Relaxed structures from a DFT study of these cases:
- a Si dangling bond (backed by three Si) with added F near the interface of Al2O3 on Si(001)
- a Si dangling bond (backed by three Si) near the interface of Al2O3 on Si(001)

They can include metastable forms and reference structures, such as a clean host or a free molecule. Learned potentials proposed many of the starting structures, and made any amorphous part.

A periodic cell (Al54FH4O93Si104, charge +1), relaxed in HSE06:
256
Lattice="10.8885 0 0 0 10.8885 0 0.0498 0.3116 31.9149" pbc="T T T"
O 1.394 4.247 0.088
O 3.993 7.114 0.122
Si 8.341 2.6 0.535
Si 0.192 5.313 0.526
Si 5.071 5.947 0.521
Si 5.972 10.437 0.487
Si 10.663 0.479 0.664
Si 2.517 3.203 0.711
Si 3.003 8.281 0.707
Si 7.704 8.78 0.656
Si 6.812 1.363 1.808
Si 1.338 7 1.783
Si 6.76 6.997 1.849
Si 9.512 4.195 1.869
Si 9.462 9.732 1.877
Si 1.389 1.57 1.97
Si 4.069 4.366 1.973
Si 4.282 9.691 2
Si 5.476 2.859 3.138
Si 2.81 0.173 3.223
Si 8.162 5.614 3.165
Si 10.889 8.345 3.163
Si 8.136 0.159 3.309
Si 10.848 2.889 3.305
Si 2.678 5.72 3.272
Si 5.507 8.289 3.383
Si 6.808 4.237 4.535
Si 9.521 6.994 4.549
Si 1.397 9.695 4.541
Si 9.472 1.543 4.625
Si 4.12 1.551 4.586
Si 1.331 4.329 4.578
Si 4.068 6.98 4.678
Si 6.849 9.669 4.707
Si 10.846 0.132 5.869
Si 2.752 2.986 5.869
Si 5.469 0.189 5.996
Si 8.142 2.919 5.971
Si 5.456 5.572 5.951
Si 10.874 5.657 5.957
Si 8.224 8.311 6.014
Si 2.709 8.35 5.993
Si 1.077 1.825 7.008
Si 4.11 4.23 7.338
Si 9.476 4.324 7.31
Si 6.838 6.923 7.329
Si 1.383 6.965 7.346
Si 4.175 9.615 7.337
Si 6.842 1.526 7.36
Si 9.597 9.683 7.354
F 2.027 0.887 8.134
Si 8.225 0.148 8.695
Si 5.473 2.872 8.703
Si 10.806 2.97 8.678
Si 2.77 5.598 8.686
Si 8.174 5.62 8.734
Si 0.061 8.325 8.717
Si 5.516 8.267 8.72
Si 3.07 10.711 9.05
Si 1.415 4.215 10.019
Si 9.579 1.489 10.081
Si 6.852 4.21 10.079
Si 4.148 6.908 10.089
Si 9.582 6.973 10.065
Si 6.897 9.647 10.058
Si 4.237 1.496 10.157
Si 1.404 9.557 10.21
Si 2.744 2.819 11.396
Si 8.195 2.836 11.449
Si 0.065 5.589 11.376
Si 0.053 0.133 11.489
Si 5.608 0.137 11.451
Si 5.549 5.584 11.461
Si 2.796 8.206 11.509
Si 8.235 8.302 11.458
Si 4.17 4.148 12.702
Si 9.558 4.272 12.713
Si 4.208 9.657 12.709
Si 1.419 1.5 12.834
Si 1.392 6.868 12.836
Si 6.887 1.469 12.892
Si 6.919 6.946 12.867
Si 9.542 9.667 12.865
Si 2.842 5.469 14.047
Si 10.853 2.921 14.071
Si 5.552 8.393 14.132
Si 2.876 10.974 14.077
Si 5.465 2.842 14.178
Si 8.293 5.552 14.231
Si 10.894 8.252 14.178
Si 8.192 11.012 14.313
Si 4.171 6.937 15.28
Si 1.45 4.156 15.388
Si 1.458 9.649 15.369
Si 9.526 1.638 15.545
Si 6.852 4.177 15.535
Si 4.117 1.456 15.571
Si 9.61 6.923 15.692
Si 6.788 9.666 15.735
Si 0.487 0.577 16.421
Si 2.172 2.256 16.587
Si 2.689 8.112 16.62
Si 5.719 5.877 16.659
Si 0.529 5.785 16.769
Si 7.993 8.084 17.039
Si 5.614 0.421 17.103
Si 7.969 2.711 17.052
O 1.578 7 17.138
O 6.874 6.891 17.282
O 6.984 1.369 17.505
H 0.162 0.273 17.841
H 4.948 5.312 17.781
O 3.605 8.695 17.796
O 2.202 2.339 18.241
O 0.446 5.027 18.213
O 8.541 8.742 18.395
O 8.291 3.345 18.47
O 5.207 0.371 18.728
Al 1.624 0.842 19.306
Al 1.075 3.617 19.264
O 1.506 10.022 19.285
Al 7.038 0.879 19.421
Al 3.744 8.255 19.459
O 8.794 0.6 19.605
O 2.511 4.66 19.605
O 5.444 7.603 19.608
O 0.352 2.04 19.68
O 5.42 4.698 19.831
Al 1.174 6.036 19.77
O 7.929 5.606 19.864
Al 8.658 9.624 19.936
O 2.257 7.466 19.997
Al 6.269 6.146 20.055
O 10.704 7.192 20.101
Al 7.645 3.771 20.152
O 6.592 2.293 20.311
O 6.92 10.153 20.304
Al 4.455 0.202 20.418
Al 0.868 8.771 20.359
O 2.911 1.043 20.512
Al 9.841 1.593 20.631
Al 3.914 4.42 20.588
O 0.291 4.663 20.582
Al 9.132 6.624 20.708
O 4.3 9.396 20.691
O 10.182 9.617 20.806
Al 6.038 8.707 20.971
O 8.09 8.101 21.083
O 9.078 3.122 21.157
O 4.148 3.025 21.633
O 6.124 6.611 21.795
O 5.249 0.725 21.917
O 10.629 0.919 22.038
O 3.423 5.488 22.015
Al 2.83 1.898 22.064
Al 5.867 2.494 22.065
O 6.944 4.051 22.052
O 1.387 9.195 22.113
Al 10.45 4.433 22.152
O 9.099 5.683 22.232
O 1.549 3.108 22.388
Al 10.656 10.026 22.517
O 6.232 9.134 22.733
Al 4.669 6.462 22.759
O 7.377 1.667 22.909
Al 8.218 8.44 22.887
Al 6.681 10.927 22.91
Al 8.339 3.115 22.966
Al 2.187 4.639 22.983
O 0.733 5.599 23.056
Al 7.237 5.569 23.099
O 10.007 8.3 23.18
O 8.362 10.212 23.248
O 2.183 0.875 23.323
O 3.997 7.962 23.255
O 10.085 3.158 23.434
Al 2.439 8.759 23.408
Al 0.441 1.795 23.504
Al 10.918 6.989 23.943
O 5.301 2.729 23.965
O 5.503 5.562 23.988
O 7.67 7.144 23.955
O 10.758 10.817 24.241
O 7.975 4.347 24.303
Al 4.992 9.174 24.271
O 2.998 4.149 24.45
O 5.741 10.822 24.492
O 1.48 7.832 24.573
Al 4.767 4.201 24.707
O 3.211 9.746 24.72
Al 9.145 10.474 24.832
Al 2.159 0.433 25.076
Al 5.091 1.418 25.082
O 1.058 2.047 25.287
O 10.278 6.155 25.356
Al 8.887 5.072 25.584
Al 7.41 7.681 25.639
O 5.722 8.29 25.638
O 3.46 1.563 25.671
O 8.569 9.039 25.693
Al 2.344 3.132 25.841
O 8.554 0.588 26.187
Al 2.018 8.441 26.191
O 7.739 6.105 26.436
O 1.455 10.223 26.434
O 4.523 4.345 26.482
O 5.883 2.006 26.562
O 1.863 4.879 26.626
O 3.485 7.434 26.745
O 9.88 4.234 26.807
Al 0.286 5.758 26.92
Al 3.429 5.705 27.054
Al 7.362 1.363 27.177
O 0.817 7.528 27.184
Al 8.24 9.759 27.348
Al 5.203 8.115 27.408
O 2.781 2.87 27.702
Al 4.75 2.868 27.678
O 7.258 8.296 27.666
Al 0.42 10.873 27.726
O 9.951 9.735 27.943
Al 9.674 2.99 27.981
O 7.968 2.651 28.162
Al 7.627 6.599 28.156
O 7.065 10.887 28.223
O 10.628 1.537 28.312
O 5.669 6.547 28.253
O 4.694 9.425 28.37
O 9.443 6.905 28.528
Al 10.653 8.147 28.476
Al 1.916 4.213 28.75
O 0.509 5.245 28.685
O 4.449 1.358 28.785
O 3.339 5.279 28.826
Al 2.722 1.556 28.938
O 1.796 10.968 28.932
O 5.619 3.784 28.956
Al 5.462 10.75 29.111
O 7.97 5.235 29.279
Al 5.015 5.406 29.404
Al 7.304 3.645 29.512
Al 9.815 5.423 29.605
O 9.897 3.518 29.672
O 1.66 2.735 29.84
O 0.553 8.616 29.887
Al 10.88 2.102 30.134
Al 1.39 9.975 30.368
O 5.688 10.896 30.838
O 0.387 0.478 31.028
O 5.503 5.592 31.032
O 7.518 3.186 31.146
O 10.262 6.024 31.167
H 8.177 8.7 31.196
H 3.365 2.873 31.55
O 2.594 9.659 31.514
O 9.759 2.017 31.897

A periodic cell (Al54FH4O93Si104, charge -1), relaxed in HSE06:
256
Lattice="10.8885 0 0 0 10.8885 0 0.0498 0.3116 31.9149" pbc="T T T"
O 1.431 4.235 0.043
O 4.044 7.119 0.109
Si 8.384 2.579 0.549
Si 0.233 5.297 0.536
Si 5.104 5.94 0.53
Si 6.001 10.416 0.504
Si 10.713 0.46 0.702
Si 2.542 3.192 0.717
Si 3.046 8.262 0.739
Si 7.739 8.77 0.664
Si 6.878 1.329 1.815
Si 1.387 6.96 1.827
Si 6.808 6.973 1.846
Si 9.556 4.176 1.879
Si 9.496 9.714 1.904
Si 1.448 1.545 1.998
Si 4.103 4.356 1.96
Si 4.297 9.706 2.022
Si 5.533 2.851 3.072
Si 8.211 5.605 3.175
Si 0.05 8.335 3.192
Si 2.91 0.233 3.317
Si 10.881 2.856 3.319
Si 2.71 5.651 3.327
Si 8.193 0.142 3.363
Si 5.533 8.266 3.363
Si 6.857 4.222 4.526
Si 1.444 9.706 4.547
Si 1.345 4.255 4.648
Si 9.568 6.972 4.566
Si 9.564 1.504 4.694
Si 4.275 1.658 4.723
Si 4.102 6.969 4.683
Si 6.884 9.607 4.709
F 5.359 2.742 5.788
Si 0.065 0.117 5.966
Si 5.496 0.073 6.011
Si 2.684 2.884 5.987
Si 8.194 2.889 5.987
Si 5.484 5.572 5.952
Si 10.896 5.625 5.982
Si 2.732 8.337 5.986
Si 8.252 8.273 6.023
Si 4.097 4.235 7.33
Si 9.557 4.241 7.346
Si 6.837 6.924 7.34
Si 1.374 1.495 7.352
Si 6.851 1.489 7.362
Si 1.393 6.966 7.351
Si 4.104 9.65 7.366
Si 9.603 9.668 7.35
Si 2.754 0.144 8.709
Si 8.246 0.147 8.708
Si 0.019 2.864 8.71
Si 5.468 2.882 8.697
Si 2.776 5.605 8.7
Si 8.198 5.584 8.715
Si 0.053 8.327 8.716
Si 5.482 8.294 8.71
Si 4.12 1.513 10.043
Si 1.401 4.236 10.038
Si 6.872 9.665 10.046
Si 9.571 1.504 10.111
Si 6.838 4.22 10.072
Si 4.132 6.94 10.091
Si 9.562 6.978 10.051
Si 1.398 9.679 10.097
Si 5.523 0.176 11.366
Si 2.742 2.848 11.391
Si 8.172 2.857 11.448
Si 0.041 5.614 11.374
Si 2.763 8.302 11.433
Si 8.211 8.316 11.443
Si 0.037 0.141 11.487
Si 5.536 5.606 11.451
Si 4.161 4.173 12.699
Si 9.538 4.291 12.712
Si 4.187 9.691 12.681
Si 1.408 1.521 12.822
Si 6.828 1.483 12.842
Si 1.38 6.934 12.785
Si 6.904 6.962 12.861
Si 9.523 9.679 12.854
Si 2.822 5.52 14.009
Si 10.84 2.943 14.061
Si 5.529 8.42 14.106
Si 2.864 10.996 14.07
Si 5.45 2.863 14.171
Si 8.277 5.571 14.232
Si 10.878 8.275 14.17
Si 8.152 0.147 14.275
Si 4.154 6.967 15.266
Si 1.438 4.195 15.363
Si 1.445 9.67 15.366
Si 9.499 1.656 15.524
Si 6.834 4.195 15.538
Si 4.105 1.477 15.566
Si 9.598 6.943 15.689
Si 6.771 9.683 15.716
Si 0.474 0.61 16.4
Si 2.159 2.291 16.564
Si 5.698 5.904 16.648
Si 2.674 8.132 16.617
Si 0.519 5.807 16.76
Si 7.957 2.727 17.044
Si 7.974 8.103 17.028
Si 5.601 0.433 17.09
O 1.571 7.017 17.162
O 6.851 6.913 17.294
O 6.972 1.381 17.513
H 0.172 0.329 17.835
H 4.918 5.357 17.774
O 3.586 8.71 17.806
O 2.177 2.362 18.23
O 0.44 5.044 18.212
O 8.516 8.755 18.4
O 8.283 3.342 18.478
O 5.202 0.379 18.73
Al 1.066 3.627 19.248
Al 1.607 0.856 19.279
O 1.488 10.034 19.3
Al 7.026 0.889 19.405
Al 3.724 8.266 19.461
O 8.783 0.605 19.612
O 2.502 4.669 19.61
O 5.422 7.607 19.631
O 0.344 2.054 19.689
O 5.415 4.697 19.838
Al 1.158 6.046 19.75
O 7.918 5.609 19.869
Al 8.644 9.632 19.935
O 2.241 7.475 20.01
Al 7.634 3.771 20.145
Al 6.258 6.151 20.054
O 10.689 7.202 20.101
O 6.582 2.293 20.318
O 6.909 10.165 20.317
Al 4.444 0.217 20.407
Al 0.853 8.779 20.363
O 2.899 1.058 20.498
Al 9.833 1.598 20.631
Al 3.906 4.424 20.588
O 0.279 4.675 20.577
Al 9.12 6.628 20.708
O 4.284 9.411 20.691
O 10.164 9.618 20.816
Al 6.02 8.724 20.97
O 8.075 8.101 21.09
O 9.069 3.127 21.162
O 4.137 3.029 21.639
O 6.118 6.597 21.804
O 5.231 0.73 21.92
O 10.616 0.923 22.043
O 3.416 5.491 22.017
Al 2.815 1.899 22.057
Al 5.857 2.494 22.067
O 6.935 4.048 22.06
Al 10.442 4.433 22.146
O 1.374 9.202 22.121
O 9.091 5.686 22.235
O 1.532 3.109 22.378
Al 10.641 10.03 22.522
O 6.213 9.135 22.736
Al 4.663 6.459 22.765
O 7.371 1.663 22.907
Al 8.209 8.436 22.891
Al 6.668 10.927 22.907
Al 8.331 3.115 22.966
Al 2.179 4.635 22.979
O 0.727 5.597 23.059
Al 7.228 5.568 23.103
O 9.997 8.296 23.188
O 8.349 10.209 23.249
O 2.177 0.882 23.329
O 3.985 7.959 23.261
O 10.076 3.161 23.436
Al 2.43 8.763 23.413
Al 0.435 1.799 23.508
O 5.303 2.723 23.974
O 5.491 5.558 23.997
Al 10.91 6.984 23.951
O 7.656 7.143 23.96
O 10.743 10.82 24.243
O 7.969 4.344 24.306
Al 4.983 9.174 24.276
O 2.998 4.121 24.428
O 5.732 10.823 24.495
O 1.471 7.835 24.575
Al 4.756 4.192 24.711
O 3.205 9.753 24.718
Al 9.13 10.478 24.836
Al 2.153 0.443 25.089
Al 5.086 1.418 25.097
O 1.057 2.053 25.288
O 10.265 6.145 25.358
Al 8.883 5.055 25.595
O 5.712 8.284 25.641
O 3.456 1.568 25.695
Al 7.402 7.674 25.651
O 8.552 9.042 25.69
Al 2.332 3.153 25.858
O 8.54 0.595 26.183
Al 2.007 8.434 26.2
O 7.731 6.091 26.438
O 1.447 10.219 26.44
O 4.496 4.333 26.484
O 5.882 2.01 26.572
O 1.859 4.903 26.551
O 9.881 4.212 26.809
O 3.475 7.428 26.756
Al 0.29 5.736 26.918
Al 3.399 5.694 27.066
Al 7.36 1.366 27.192
O 0.807 7.513 27.174
Al 5.193 8.104 27.414
Al 8.23 9.754 27.352
O 2.751 2.888 27.735
Al 4.736 2.861 27.69
O 7.261 8.278 27.66
Al 0.424 10.85 27.763
O 9.94 9.719 27.932
Al 9.687 2.974 28.003
O 7.975 2.647 28.177
Al 7.629 6.581 28.164
O 7.06 10.879 28.22
O 10.624 1.512 28.34
O 5.665 6.537 28.251
O 4.701 9.426 28.364
O 9.45 6.879 28.518
Al 10.645 8.133 28.467
O 0.53 5.225 28.675
O 4.439 1.352 28.782
O 3.331 5.272 28.84
Al 1.917 4.192 28.875
O 1.813 10.945 28.94
Al 2.712 1.545 28.959
O 5.617 3.78 28.954
Al 5.461 10.743 29.133
O 7.976 5.223 29.284
Al 5.015 5.403 29.418
Al 7.3 3.639 29.536
Al 9.829 5.409 29.623
O 9.923 3.517 29.677
O 0.568 8.618 29.849
O 1.653 2.696 29.884
Al 10.861 2.08 30.202
Al 1.408 9.952 30.393
O 5.708 10.895 30.843
O 0.414 0.441 31.046
O 5.53 5.583 31.026
O 7.561 3.163 31.148
O 10.311 6.022 31.162
H 8.22 8.705 31.198
H 3.393 2.868 31.547
O 2.616 9.603 31.511
O 9.816 2.004 31.876

A periodic cell (Al54FH4O93Si104, net moment 1 μB), relaxed in HSE06:
256
Lattice="10.8885 0 0 0 10.8885 0 0.0498 0.3116 31.9149" pbc="T T T"
O 1.413 4.241 0.068
O 4.015 7.106 0.109
Si 8.359 2.589 0.54
Si 0.209 5.304 0.527
Si 5.088 5.937 0.527
Si 5.981 10.43 0.486
Si 10.678 0.466 0.677
Si 2.531 3.198 0.714
Si 3.025 8.272 0.701
Si 7.713 8.773 0.654
Si 6.824 1.352 1.801
Si 1.354 6.996 1.774
Si 9.535 4.181 1.875
Si 6.777 6.988 1.854
Si 9.469 9.721 1.879
Si 1.404 1.564 1.974
Si 4.084 4.361 1.976
Si 4.293 9.684 2.002
Si 5.496 2.85 3.133
Si 2.826 0.166 3.231
Si 8.181 5.604 3.169
Si 0.014 8.332 3.158
Si 8.143 0.154 3.306
Si 10.866 2.876 3.319
Si 2.685 5.717 3.266
Si 5.519 8.281 3.385
Si 6.827 4.223 4.541
Si 1.406 9.677 4.542
Si 4.148 1.548 4.589
Si 9.492 1.522 4.632
Si 1.356 4.314 4.586
Si 9.543 6.982 4.558
Si 4.08 6.971 4.677
Si 6.86 9.661 4.708
Si 10.868 0.116 5.866
Si 2.775 2.968 5.863
Si 5.469 5.564 5.949
Si 5.483 0.179 5.998
Si 8.17 2.907 5.977
Si 10.89 5.633 5.965
Si 2.724 8.341 5.992
Si 8.238 8.305 6.014
Si 0.994 1.915 6.919
Si 4.118 4.222 7.329
Si 9.499 4.304 7.331
Si 6.841 6.925 7.324
Si 1.388 6.962 7.346
Si 4.171 9.624 7.341
Si 9.609 9.681 7.347
Si 6.85 1.526 7.359
F 2.018 0.91 8.103
Si 8.238 0.152 8.696
Si 5.477 2.873 8.701
Si 10.818 2.959 8.71
Si 2.771 5.589 8.685
Si 8.177 5.621 8.729
Si 0.064 8.325 8.715
Si 5.513 8.275 8.709
Si 3.025 10.761 9.009
Si 1.409 4.22 10.035
Si 4.229 1.502 10.145
Si 9.578 1.5 10.1
Si 6.85 4.215 10.077
Si 4.146 6.913 10.081
Si 9.58 6.979 10.062
Si 6.896 9.653 10.051
Si 1.402 9.573 10.197
Si 5.604 0.145 11.439
Si 2.748 2.825 11.395
Si 0.065 5.604 11.377
Si 0.05 0.133 11.488
Si 8.185 2.84 11.45
Si 5.546 5.59 11.455
Si 2.792 8.218 11.494
Si 8.234 8.308 11.453
Si 4.166 4.159 12.703
Si 9.553 4.28 12.707
Si 4.205 9.666 12.7
Si 1.417 1.506 12.828
Si 1.387 6.888 12.834
Si 6.874 1.479 12.89
Si 6.916 6.953 12.863
Si 9.538 9.674 12.864
Si 2.836 5.484 14.041
Si 10.85 2.929 14.063
Si 5.546 8.401 14.124
Si 2.873 10.981 14.074
Si 5.458 2.852 14.181
Si 8.29 5.56 14.229
Si 10.889 8.264 14.181
Si 8.184 11.023 14.309
Si 4.168 6.947 15.278
Si 1.446 4.167 15.381
Si 1.455 9.658 15.372
Si 9.523 1.647 15.542
Si 6.847 4.186 15.537
Si 4.113 1.465 15.57
Si 9.606 6.931 15.693
Si 6.784 9.671 15.73
Si 0.487 0.59 16.419
Si 2.169 2.268 16.582
Si 2.686 8.119 16.62
Si 5.714 5.887 16.658
Si 0.527 5.793 16.765
Si 7.967 2.718 17.048
Si 7.987 8.09 17.037
Si 5.61 0.425 17.097
O 1.578 7.005 17.15
O 6.866 6.899 17.296
O 6.981 1.374 17.509
H 0.168 0.296 17.845
H 4.939 5.328 17.78
O 3.597 8.702 17.803
O 2.195 2.35 18.242
O 0.445 5.035 18.214
O 8.534 8.746 18.399
O 8.287 3.344 18.476
O 5.206 0.376 18.729
Al 1.617 0.848 19.294
Al 1.073 3.621 19.257
O 1.501 10.026 19.295
Al 7.033 0.885 19.412
Al 3.734 8.262 19.462
O 8.79 0.603 19.608
O 2.508 4.665 19.609
O 5.433 7.605 19.622
O 0.349 2.047 19.685
O 5.421 4.696 19.837
Al 1.167 6.04 19.76
O 7.925 5.607 19.868
Al 8.653 9.628 19.936
O 2.25 7.469 20.005
Al 7.639 3.771 20.149
Al 6.265 6.149 20.055
O 10.698 7.196 20.102
O 6.588 2.292 20.316
O 6.916 10.159 20.309
Al 4.451 0.211 20.412
Al 0.862 8.774 20.362
O 2.906 1.05 20.507
Al 9.838 1.596 20.631
Al 3.912 4.422 20.589
O 0.286 4.668 20.58
Al 9.127 6.626 20.708
O 4.293 9.405 20.691
O 10.174 9.617 20.811
Al 6.03 8.717 20.969
O 8.084 8.101 21.087
O 9.074 3.125 21.16
O 4.144 3.026 21.636
O 6.123 6.602 21.801
O 5.242 0.727 21.919
O 10.623 0.922 22.04
O 3.421 5.489 22.017
Al 2.822 1.899 22.061
Al 5.863 2.494 22.067
O 6.94 4.048 22.056
Al 10.447 4.432 22.149
O 1.381 9.198 22.118
O 9.096 5.684 22.234
O 1.541 3.109 22.384
Al 10.649 10.028 22.519
O 6.223 9.134 22.734
Al 4.668 6.46 22.762
O 7.374 1.665 22.911
Al 8.214 8.438 22.888
Al 6.675 10.927 22.909
Al 8.336 3.115 22.966
Al 2.184 4.638 22.981
O 0.731 5.598 23.058
Al 7.233 5.568 23.1
O 10.002 8.298 23.184
O 8.356 10.21 23.248
O 2.179 0.879 23.326
O 3.991 7.96 23.258
O 10.081 3.159 23.436
Al 2.435 8.76 23.411
Al 0.437 1.797 23.506
Al 10.914 6.987 23.946
O 5.301 2.726 23.969
O 5.498 5.561 23.993
O 7.664 7.143 23.957
O 10.75 10.819 24.242
O 7.972 4.346 24.304
Al 4.987 9.174 24.272
O 2.997 4.137 24.441
O 5.737 10.822 24.493
O 1.476 7.833 24.575
Al 4.761 4.197 24.709
O 3.209 9.75 24.717
Al 9.137 10.476 24.833
Al 2.156 0.437 25.081
Al 5.088 1.418 25.088
O 1.056 2.049 25.288
O 10.272 6.151 25.357
Al 8.884 5.065 25.588
Al 7.405 7.678 25.643
O 5.716 8.286 25.638
O 3.457 1.566 25.682
O 8.559 9.041 25.692
Al 2.337 3.141 25.849
O 8.548 0.591 26.184
Al 2.011 8.437 26.196
O 7.735 6.099 26.436
O 1.449 10.22 26.434
O 4.51 4.339 26.483
O 5.881 2.007 26.566
O 1.86 4.889 26.595
O 3.478 7.43 26.749
O 9.88 4.225 26.807
Al 0.287 5.749 26.919
Al 3.416 5.699 27.06
Al 7.36 1.364 27.182
O 0.811 7.522 27.182
Al 8.234 9.756 27.35
Al 5.197 8.109 27.408
O 2.765 2.877 27.715
Al 4.742 2.864 27.682
O 7.256 8.288 27.663
Al 0.418 10.864 27.739
O 9.944 9.727 27.938
Al 9.678 2.982 27.988
O 7.969 2.649 28.166
Al 7.625 6.591 28.159
O 7.06 10.883 28.219
O 10.622 1.525 28.324
O 5.664 6.542 28.252
O 4.693 9.426 28.359
O 9.443 6.895 28.524
Al 10.648 8.14 28.475
O 0.516 5.238 28.68
O 4.441 1.355 28.781
Al 1.913 4.202 28.801
O 3.334 5.274 28.834
Al 2.714 1.551 28.947
O 1.801 10.957 28.93
O 5.616 3.781 28.955
Al 5.456 10.746 29.115
O 7.969 5.23 29.278
Al 5.014 5.403 29.412
Al 7.301 3.642 29.52
Al 9.818 5.415 29.61
O 9.905 3.519 29.671
O 1.652 2.718 29.857
O 0.557 8.616 29.874
Al 10.866 2.092 30.166
Al 1.4 9.965 30.374
O 5.69 10.893 30.832
O 0.402 0.459 31.034
O 5.519 5.583 31.031
O 7.538 3.177 31.145
O 10.279 6.017 31.163
H 8.182 8.688 31.192
H 3.378 2.872 31.546
O 2.628 9.637 31.485
O 9.782 2.008 31.876
